Relaxed structures: GaAs/In0.5Al0.0625Ga0.4375As0.625P0.375 on GaAs(001)

Each layer is strained to the substrate's lattice, and an alloy is one quasirandom cell.

Bulk In0.5Al0.0625Ga0.4375As0.625P0.375, strained in its (001) plane (1 Al, 10 As, 7 Ga, 8 In and 6 P atoms), relaxed in r2SCAN+rVV10:
32
Lattice="7.9917 0 0 0 7.9917 0 0 0 11.8516" pbc="T T T"
In 0.035 0.003 0.738
Al 7.977 3.98 0.689
Ga 4.007 4.058 0.688
Ga 3.968 7.911 0.729
P 5.986 3.988 1.981
P 5.878 0.008 2.092
As 2.002 4.089 2.092
P 2.122 7.895 2.202
In 2.078 1.994 3.644
In 5.901 2.036 3.601
Ga 2.049 6 3.591
In 5.962 5.961 3.567
As 0.107 6.002 5.018
As 7.973 1.986 5.148
As 3.903 5.901 5.158
P 4 2.109 5.271
In 3.964 0.022 6.683
In 0.033 4.043 6.704
Ga 3.952 3.987 6.68
In 0.039 7.939 6.722
As 5.879 4.099 8.158
As 2.102 3.995 8.277
As 5.984 7.889 8.275
As 2.014 0.012 8.395
In 6.008 2.029 9.722
Ga 2.074 5.967 9.737
Ga 5.902 5.966 9.72
Ga 1.994 2.038 9.753
As 7.978 5.892 11.039
As 3.906 1.984 11.249
P 0.103 2.093 11.152
P 3.995 5.991 11.15

A superlattice of the two layers (2 Al, 38 As, 34 Ga, 12 In and 10 P atoms), relaxed in r2SCAN:
96
Lattice="7.9917 0 0 0 7.9917 0 0 0 34.7308" pbc="T T T"
Ga 3.995 0.018 0.684
Ga 0.015 4.005 0.695
Ga 3.985 3.97 0.694
Ga 0.006 7.982 0.701
As 2.004 0.005 2.115
As 2 3.991 2.125
As 5.995 4.008 2.098
As 5.992 7.98 2.104
Ga 1.998 1.997 3.536
Ga 5.998 2 3.512
Ga 2.004 5.995 3.527
Ga 5.991 5.992 3.529
As 4.004 1.998 4.94
As 7.988 1.997 4.942
As 0.001 5.994 4.939
As 3.997 5.993 4.947
Ga 3.999 0.001 6.359
Ga 0 3.996 6.357
Ga 3.999 3.995 6.36
Ga -0.001 7.991 6.356
As 1.997 0.001 7.77
As 5.997 -0.001 7.773
As 1.998 3.995 7.773
As 5.996 3.996 7.775
Ga 1.996 1.997 9.187
Ga 5.997 1.996 9.188
Ga 1.996 5.995 9.188
Ga 5.997 5.996 9.19
As 0.001 1.998 10.605
As 3.996 1.992 10.594
As 0 5.994 10.61
As 3.997 6.001 10.596
Ga 0.001 0.003 12.025
Ga 3.994 0.002 12.019
Ga 3.998 3.995 11.994
Ga 7.989 3.994 12.025
As 1.999 0.003 13.44
As 5.991 0.009 13.435
As 2.015 3.996 13.414
As 5.975 3.988 13.427
Ga 2.016 2.011 14.844
Ga 2.006 5.984 14.837
Ga 5.984 5.994 14.83
Ga 5.969 1.999 14.865
As 0.009 2.074 16.229
As 7.985 5.921 16.216
As 3.979 1.978 16.304
As 3.999 6.006 16.266
Ga 4.018 4.008 17.675
Al 7.957 4.002 17.698
Ga 3.979 7.968 17.742
In 0.021 7.989 17.788
P 5.978 3.988 19.002
P 5.867 0.018 19.133
As 2.004 4.067 19.08
P 2.128 7.917 19.215
In 5.905 2.045 20.634
Ga 2.058 5.996 20.584
In 5.947 5.96 20.588
In 2.069 2 20.675
As 0.111 5.999 22.019
As 7.971 1.987 22.182
As 3.893 5.899 22.181
P 3.997 2.112 22.295
In 3.963 0.023 23.706
Ga 3.95 3.987 23.704
In 0.035 4.05 23.725
In 0.041 7.929 23.743
As 5.879 4.1 25.181
As 2.103 3.995 25.301
As 5.984 7.889 25.3
As 2.015 0.013 25.42
Ga 5.898 5.964 26.745
Ga 1.996 2.041 26.782
In 6.006 2.031 26.751
Ga 2.075 5.966 26.76
As 7.979 5.882 28.057
P 0.105 2.102 28.175
P 3.992 5.988 28.18
As 3.903 1.985 28.287
In 0.038 -0.001 29.587
Al 7.981 3.982 29.575
Ga 4.002 4.061 29.584
Ga 3.963 7.905 29.616
P 5.897 0.003 30.947
P 5.992 3.988 30.868
As 1.997 4.098 31.002
P 2.098 7.881 31.077
In 5.993 5.973 32.438
In 2.07 1.974 32.516
In 5.919 2.016 32.465
Ga 2.017 6.016 32.512
As 0.081 5.999 33.997
As 3.932 5.983 34.019
P 4.01 2.003 34.117
As 7.978 1.993 34.05
